Relaxed structures: I4/mcm Ta2Si(101) on Fm-3m Mg2Ge(111)

5 cells of Ta2Si(101) on 7 of Mg2Ge(111), with [10-1] along [1-21]; the film is strained by +2.1% and −2.4% in the plane and +0.2% along its normal. The learned potential PET-MAD placed the film on the substrate, for up to three pairs of terminations. DFT then relaxed up to 6 Å on each side of the interface, with the rest of the substrate held and the rest of the film rigid, and the same atoms of each slab alone.

The interface (49 Ge, 98 Mg, 30 Si and 60 Ta atoms), relaxed in r2SCAN+rVV10:
237
Lattice="0 7.7679 0 -15.6969 -3.884 0 0 0 50.4" pbc="T T F"
Mg -11.213 -1.294 7.502
Mg -6.728 -1.293 7.502
Mg -13.455 2.59 7.502
Mg -8.97 2.59 7.502
Mg -4.485 2.59 7.502
Mg 0 2.59 7.502
Mg -2.243 6.474 7.502
Ge -13.456 0 8.204
Ge -8.971 0 8.204
Ge -4.486 0 8.204
Ge -0.002 0 8.204
Ge -11.214 3.884 8.204
Ge -6.729 3.884 8.204
Ge -2.244 3.884 8.204
Mg -13.454 -2.589 9.203
Mg -11.211 1.295 9.203
Mg -6.726 1.295 9.203
Mg -2.242 1.295 9.203
Mg -8.969 5.179 9.203
Mg -4.484 5.179 9.203
Mg 0.001 5.179 9.203
Mg -13.453 0 11.001
Mg -8.968 0 11.001
Mg -4.484 0 11.001
Mg 0.001 0 11.001
Mg -11.211 3.884 11.001
Mg -6.726 3.884 11.001
Mg -2.241 3.884 11.001
Ge -13.454 -2.589 11.942
Ge -11.212 1.295 11.942
Ge -6.727 1.295 11.942
Ge -2.242 1.295 11.942
Ge -8.97 5.179 11.942
Ge -4.485 5.179 11.942
Ge 0 5.179 11.942
Mg -11.212 -1.295 12.842
Mg -6.727 -1.295 12.842
Mg -13.454 2.589 12.842
Mg -8.97 2.589 12.842
Mg -4.485 2.589 12.842
Mg 0 2.589 12.842
Mg -2.242 6.473 12.842
Mg -13.454 -2.589 14.673
Mg -11.212 1.295 14.673
Mg -6.727 1.295 14.673
Mg -2.242 1.295 14.673
Mg -8.97 5.179 14.673
Mg -4.485 5.179 14.673
Mg 0 5.179 14.673
Ge -11.212 -1.295 15.588
Ge -6.727 -1.295 15.588
Ge -13.454 2.589 15.588
Ge -8.97 2.589 15.588
Ge -4.485 2.589 15.588
Ge 0 2.589 15.588
Ge -2.242 6.473 15.588
Mg -13.454 0 16.504
Mg -8.97 0 16.504
Mg -4.485 0 16.504
Mg 0 0 16.504
Mg -11.212 3.884 16.504
Mg -6.727 3.884 16.504
Mg -2.242 3.884 16.504
Mg -11.212 -1.295 18.335
Mg -6.727 -1.295 18.335
Mg -13.454 2.589 18.335
Mg -8.97 2.589 18.335
Mg -4.485 2.589 18.335
Mg 0 2.589 18.335
Mg -2.242 6.473 18.335
Ge -13.454 0 19.25
Ge -8.97 0 19.25
Ge -4.485 0 19.25
Ge 0 0 19.25
Ge -11.212 3.884 19.25
Ge -6.727 3.884 19.25
Ge -2.242 3.884 19.25
Mg -13.454 -2.589 20.166
Mg -11.212 1.295 20.166
Mg -6.727 1.295 20.166
Mg -2.242 1.295 20.166
Mg -8.97 5.179 20.166
Mg -4.485 5.179 20.166
Mg 0 5.179 20.166
Mg -13.454 0 21.997
Mg -8.97 0 21.997
Mg -4.485 0 21.997
Mg 0 0 21.997
Mg -11.212 3.884 21.997
Mg -6.727 3.884 21.997
Mg -2.242 3.884 21.997
Ge -13.454 -2.589 22.912
Ge -11.212 1.295 22.912
Ge -6.727 1.295 22.912
Ge -2.242 1.295 22.912
Ge -8.97 5.179 22.912
Ge -4.485 5.179 22.912
Ge 0 5.179 22.912
Mg -11.212 -1.295 23.827
Mg -6.727 -1.295 23.827
Mg -13.454 2.589 23.827
Mg -8.97 2.589 23.827
Mg -4.485 2.589 23.827
Mg 0 2.589 23.827
Mg -2.242 6.473 23.827
Mg -13.454 -2.589 25.658
Mg -11.212 1.295 25.658
Mg -6.727 1.295 25.658
Mg -2.242 1.295 25.658
Mg -8.97 5.179 25.658
Mg -4.485 5.179 25.658
Mg 0 5.179 25.658
Ge -6.713 -1.286 26.54
Ge -8.987 2.586 26.517
Ge -4.444 2.586 26.496
Ge -11.25 -1.31 26.591
Ge -13.476 2.588 26.599
Ge -2.224 6.482 26.563
Ge -0.015 2.606 26.675
Mg -9.014 -0.056 27.415
Mg -6.72 3.872 27.377
Mg -4.378 -0.09 27.525
Mg -13.466 0.026 27.547
Mg -11.27 3.881 27.498
Mg -2.187 4.042 27.637
Mg -0.069 7.731 27.651
Mg -4.486 2.527 29.046
Mg -9.053 2.556 29.132
Mg -6.747 -1.291 29.213
Mg -11.361 -1.297 29.406
Mg -13.397 2.562 29.399
Mg -15.573 -1.237 29.451
Ge -6.572 3.881 30.047
Ge -9.055 -0.123 30.075
Mg -2.145 0.802 30.349
Ge -11.212 3.859 30.331
Ge -4.713 0.068 30.359
Ge -15.382 3.951 30.363
Ge -13.514 0.179 30.562
Ge -2.164 3.55 30.653
Mg -4.229 5.25 30.702
Mg -7.035 1.33 30.842
Mg -8.84 5.047 30.863
Mg -10.843 1.375 31.305
Mg -13.519 -2.239 31.433
Mg -1.145 5.89 31.462
Mg -4.41 2.257 31.837
Ta -15.589 -0.427 32.658
Ta -9.179 -0.524 32.844
Ta -12.368 3.352 32.828
Ta -6.593 3.707 32.762
Ta -3.25 -0.34 32.855
Si -2.061 1.995 32.949
Si -11.373 -1.9 33.025
Si -14.595 2.003 32.994
Si -8.421 1.975 33.06
Si -5.296 5.917 33.078
Ta -15.667 -3.411 33.207
Ta -12.605 0.389 33.298
Ta -3.076 4.426 33.369
Ta -6.206 0.551 33.503
Ta -9.356 4.34 33.561
Ta -13.612 -1.962 34.565
Ta -10.525 1.913 34.628
Ta -1.038 5.866 34.589
Ta -4.148 1.976 34.657
Ta -7.343 5.89 34.702
Si -14.617 0.454 34.936
Si -8.339 0.483 35.047
Si -2.021 0.477 34.973
Si -11.489 4.347 35.022
Si -5.197 4.348 34.96
Ta -13.586 2.802 35.342
Ta -1.012 2.839 35.269
Ta -10.445 -1.064 35.379
Ta -7.31 2.821 35.368
Ta -4.155 6.7 35.363
Ta -15.646 -3.486 36.575
Ta -12.535 0.391 36.589
Ta -6.227 0.397 36.618
Ta -9.395 4.275 36.612
Ta -3.08 4.276 36.586
Si -14.64 -1.132 36.901
Si -11.505 2.755 36.938
Si -5.204 2.769 36.944
Si -2.058 6.649 36.927
Si -8.352 -1.116 36.966
Ta -12.541 -2.655 37.285
Ta -15.668 1.218 37.255
Ta -9.403 1.234 37.302
Ta -3.107 1.232 37.288
Ta -6.241 5.114 37.286
Ta -10.474 -1.169 38.528
Ta -13.614 2.715 38.528
Ta -7.335 2.715 38.528
Ta -1.056 2.715 38.528
Ta -4.196 6.599 38.528
Si -14.625 -2.677 38.892
Si -11.485 1.207 38.892
Si -5.207 1.207 38.892
Si -8.346 5.091 38.892
Si -2.067 5.091 38.892
Ta -13.623 -0.286 39.254
Ta -7.344 -0.286 39.254
Ta -10.483 3.598 39.254
Ta -4.204 3.598 39.254
Ta -1.065 7.482 39.254
Ta -12.527 -2.709 40.491
Ta -15.666 1.175 40.491
Ta -9.387 1.175 40.491
Ta -3.108 1.175 40.491
Ta -6.248 5.059 40.491
Si -11.507 -0.372 40.801
Si -5.228 -0.372 40.801
Si -14.646 3.512 40.801
Si -8.367 3.512 40.801
Si -2.088 3.512 40.801
Ta -15.636 -1.842 41.194
Ta -9.357 -1.842 41.194
Ta -12.496 2.042 41.194
Ta -6.217 2.042 41.194
Ta -3.078 5.926 41.194
Ta -13.611 -0.325 42.325
Ta -7.333 -0.325 42.325
Ta -10.472 3.559 42.325
Ta -4.193 3.559 42.325
Ta -1.054 7.443 42.325
Ta -13.569 -3.264 42.89
Ta -10.429 0.62 42.89
Ta -4.151 0.62 42.89
Ta -7.29 4.504 42.89
Ta -1.011 4.504 42.89
Si -11.452 -1.824 42.97
Si -14.591 2.06 42.97
Si -8.312 2.06 42.97
Si -2.034 2.06 42.97
Si -5.173 5.944 42.97

The strained slab of I4/mcm Ta2Si(101) alone (30 Si and 60 Ta atoms), relaxed in r2SCAN+rVV10:
90
Lattice="0 7.7679 0 -15.6969 -3.884 0 0 0 24" pbc="T T F"
Si -11.508 -1.884 6.951
Ta -15.645 -0.456 7.004
Ta -9.366 -0.456 7.005
Ta -3.086 -0.457 7.004
Si -14.648 2 6.951
Si -8.369 2 6.951
Si -2.09 2 6.951
Ta -12.506 3.429 7.005
Ta -6.228 3.43 7.005
Si -5.229 5.884 6.951
Ta -15.657 -3.396 7.534
Ta -12.518 0.488 7.534
Ta -6.239 0.489 7.534
Ta -9.378 4.372 7.535
Ta -3.099 4.372 7.535
Ta -13.606 -1.901 8.683
Ta -10.466 1.983 8.683
Ta -4.188 1.984 8.683
Ta -7.327 5.867 8.683
Ta -1.048 5.867 8.684
Si -14.591 0.508 9.095
Si -8.313 0.508 9.095
Si -2.034 0.508 9.095
Si -11.452 4.392 9.095
Si -5.173 4.392 9.095
Ta -10.432 -1.028 9.394
Ta -4.153 -1.028 9.394
Ta -13.572 2.855 9.394
Ta -7.293 2.855 9.394
Ta -1.014 2.856 9.394
Ta -15.646 -3.469 10.691
Ta -12.507 0.415 10.691
Ta -6.228 0.415 10.691
Ta -9.367 4.299 10.691
Ta -3.089 4.299 10.691
Si -14.632 -1.093 11.005
Si -8.354 -1.093 11.005
Si -11.493 2.791 11.005
Si -5.214 2.791 11.005
Si -2.075 6.675 11.005
Ta -12.53 -2.622 11.363
Ta -15.67 1.262 11.363
Ta -9.391 1.262 11.363
Ta -3.112 1.262 11.363
Ta -6.251 5.146 11.363
Ta -10.477 -1.124 12.608
Ta -13.616 2.76 12.608
Ta -7.337 2.76 12.608
Ta -1.059 2.76 12.608
Ta -4.198 6.644 12.608
Si -14.627 -2.632 12.972
Si -11.488 1.252 12.972
Si -5.209 1.252 12.972
Si -8.348 5.136 12.972
Si -2.07 5.136 12.972
Ta -13.625 -0.241 13.335
Ta -7.346 -0.241 13.335
Ta -1.068 -0.241 13.335
Ta -10.486 3.643 13.335
Ta -4.207 3.643 13.335
Ta -12.529 -2.664 14.571
Ta -15.668 1.22 14.571
Ta -9.39 1.22 14.571
Ta -3.111 1.22 14.571
Ta -6.25 5.104 14.571
Si -11.509 -0.327 14.881
Si -5.23 -0.327 14.881
Si -14.648 3.557 14.881
Si -8.37 3.557 14.881
Si -2.091 3.557 14.881
Ta -15.638 -1.797 15.274
Ta -9.359 -1.797 15.274
Ta -12.499 2.087 15.274
Ta -6.22 2.087 15.274
Ta -3.08 5.971 15.274
Ta -13.614 -0.28 16.405
Ta -7.335 -0.28 16.405
Ta -10.475 3.604 16.405
Ta -4.196 3.604 16.405
Ta -1.056 7.488 16.405
Ta -13.571 -3.219 16.971
Ta -10.432 0.665 16.971
Ta -4.153 0.665 16.971
Ta -7.292 4.549 16.971
Ta -1.014 4.549 16.971
Si -11.454 -1.779 17.05
Si -14.594 2.105 17.05
Si -8.315 2.105 17.05
Si -2.036 2.105 17.05
Si -5.176 5.989 17.05
